Relaxed structures from a DFT study of these cases:
- diethylzinc adsorbed on a full inhibitor layer of (dimethylamino)trimethylsilane (bound by SiMe3(NMe2) + H* → SiC3H9* + C2H7N; 2.8 per nm²) on amorphous SiO2 with 4.1 OH per nm²
- the reaction O-H* + ZnEt2 → O-ZnEt* + C2H6 (ZnEt2 = diethylzinc) at a full inhibitor layer of (dimethylamino)trimethylsilane (bound by SiMe3(NMe2) + H* → SiC3H9* + C2H7N; 2.8 per nm²) on amorphous SiO2 with 4.1 OH per nm²
- the reaction O-[C3H9Si]* + ZnEt2 → O-ZnEt* + [C3H9Si]Et (ZnEt2 = diethylzinc) at a full inhibitor layer of (dimethylamino)trimethylsilane (bound by SiMe3(NMe2) + H* → SiC3H9* + C2H7N; 2.8 per nm²) on amorphous SiO2 with 4.1 OH per nm²
- diethylzinc adsorbed on a full inhibitor layer of (dimethylamino)trimethylsilane (bound by SiMe3(NMe2) + H* → SiC3H9* + C2H7N; 2.8 per nm²), less one molecule per cell, on amorphous SiO2 with 4.1 OH per nm²
- the reaction O-H* + ZnEt2 → O-ZnEt* + C2H6 (ZnEt2 = diethylzinc) at a full inhibitor layer of (dimethylamino)trimethylsilane (bound by SiMe3(NMe2) + H* → SiC3H9* + C2H7N; 2.8 per nm²), less one molecule per cell, on amorphous SiO2 with 4.1 OH per nm²
- the reaction O-[C3H9Si]* + ZnEt2 → O-ZnEt* + [C3H9Si]Et (ZnEt2 = diethylzinc) at a full inhibitor layer of (dimethylamino)trimethylsilane (bound by SiMe3(NMe2) + H* → SiC3H9* + C2H7N; 2.8 per nm²), less one molecule per cell, on amorphous SiO2 with 4.1 OH per nm²

They can include metastable forms and reference structures, such as a clean host or a free molecule. Learned potentials proposed many of the starting structures, and made any amorphous part.

A slab (C8H32O60Si31Zn), relaxed in r2SCAN+rVV10 with the first 34 atoms held:
132
Lattice="12.0481 0 0 -0.1842 12.0409 0 0 0 27.5" pbc="T T F"
H 6.495 8.504 6
H 1.397 2.37 6.221
H 5.891 4.253 6.189
H 11.44 11.547 6.235
O 0.269 11.591 6.618
O 0.771 2.226 6.933
O 8.161 3.645 7.092
H 10.633 4.226 7.212
Si 6.606 3.958 7.436
Si 6.571 8.685 7.449
Si 0.771 0.764 7.654
O 7.192 10.182 7.743
H 2.94 4.14 7.884
Si 9.444 3.98 8.027
O 5.941 2.668 8.148
O 7.549 7.546 8.092
O 5.076 8.57 8.086
O 2.237 0.405 8.21
O 6.488 5.182 8.481
O 9.145 0.083 8.704
O 11.695 0.874 8.784
O 9.067 5.368 8.81
O 3.884 10.753 8.875
O 9.703 2.679 8.951
Si 7.654 6.183 8.968
Si 7.948 10.878 9
Si 3.326 0.06 9.347
Si 10.2 1.178 9.301
Si 4.285 9.267 9.312
O 8.806 9.659 9.647
O 2.968 8.441 9.835
O 6.863 11.426 10.101
O 5.329 9.28 10.562
O 2.308 11.819 10.685
Si 3.022 4.305 9.329
O 3.043 5.899 9.46
O 4.474 1.162 9.663
Si 5.364 2.513 9.662
O 4.382 3.741 9.992
O 1.804 3.622 10.154
O 7.306 6.464 10.516
Si 2.86 7.023 10.575
O 6.554 2.641 10.769
O 10.327 1.072 10.902
Si 9.198 9.488 11.22
O 1.409 6.78 11.261
O 11.735 3.248 11.531
O 10.673 10.032 11.51
O 4.132 7.042 11.593
Si 1.303 3.321 11.666
O 9.017 7.97 11.725
Si 7.097 11.481 11.719
O 9.062 3.165 11.828
Si 10.476 2.324 11.916
Si 7.671 7.098 11.948
Si 4.975 8.408 11.927
Si 7.591 2.44 11.996
Si 1.992 0.295 12.127
O 7.923 0.871 12.054
O 8.171 10.359 12.097
O 1.971 1.931 12.203
O 0.3 11.844 12.346
O 6.412 7.96 12.522
O 1.663 4.583 12.652
Si 1.15 6.137 12.732
Si 11.395 10.641 12.823
O 5.871 11.29 12.758
O 3.997 9.26 12.886
O 7.999 5.941 13.016
O 2.72 11.605 13.248
O 11.676 6.179 13.311
O 10.735 1.84 13.421
O 0.22 9.397 13.377
O 7.081 2.864 13.47
H 9.331 3.772 13.684
O 1.915 7.201 13.707
O 10.354 11.296 13.893
Si 3.355 10.288 13.962
Si 1.129 8.487 14.363
Si 5.913 11.381 14.411
Si 10.233 0.745 14.515
O 9.412 4.272 14.509
Si 8.602 5.693 14.486
O 6.111 0.885 14.85
O 8.684 1.099 14.794
Si 7.303 1.977 14.863
Si 11.303 6.495 14.893
O 9.702 6.794 14.939
O 2.276 9.493 14.889
H 2.074 1.113 15.037
O 7.118 10.534 15.036
O 4.509 10.786 14.952
H 1.411 2.728 15.314
O 0.082 7.806 15.404
H 6.727 5.05 15.461
H 11.288 4.44 15.63
O 7.435 5.689 15.623
C 1.719 1.802 15.806
O 11.752 5.259 15.839
O 11.035 0.939 15.88
H 9.532 8.954 15.97
O 7.181 2.921 16.124
H 2.577 2.039 16.44
H 6.532 7.843 16.473
Si 7.463 10.136 16.624
H 9.892 10.579 16.557
H 0.691 10.701 16.636
C 9.263 9.702 16.716
Si 0.344 1.073 16.823
H 5.309 9.007 17.007
C 6.359 8.719 17.102
Zn 8.302 3.882 17.157
H 7.958 0.405 17.479
C 0.597 11.42 17.452
H 6.083 11.961 17.629
H 9.508 9.294 17.701
C 7.113 11.609 17.717
H 8.702 6.838 17.843
H 11.833 3.239 17.891
H 10.362 4.939 18.038
H 1.554 11.44 17.978
H 6.535 8.42 18.139
H -0.159 11.042 18.143
C 11.954 2.208 18.229
C 9.35 4.839 18.436
H 11.027 1.898 18.716
C 8.769 6.223 18.742
H 7.283 11.338 18.763
H 0.695 2.206 18.985
H 7.765 6.164 19.166
H 9.433 4.238 19.345
H 9.396 6.758 19.461
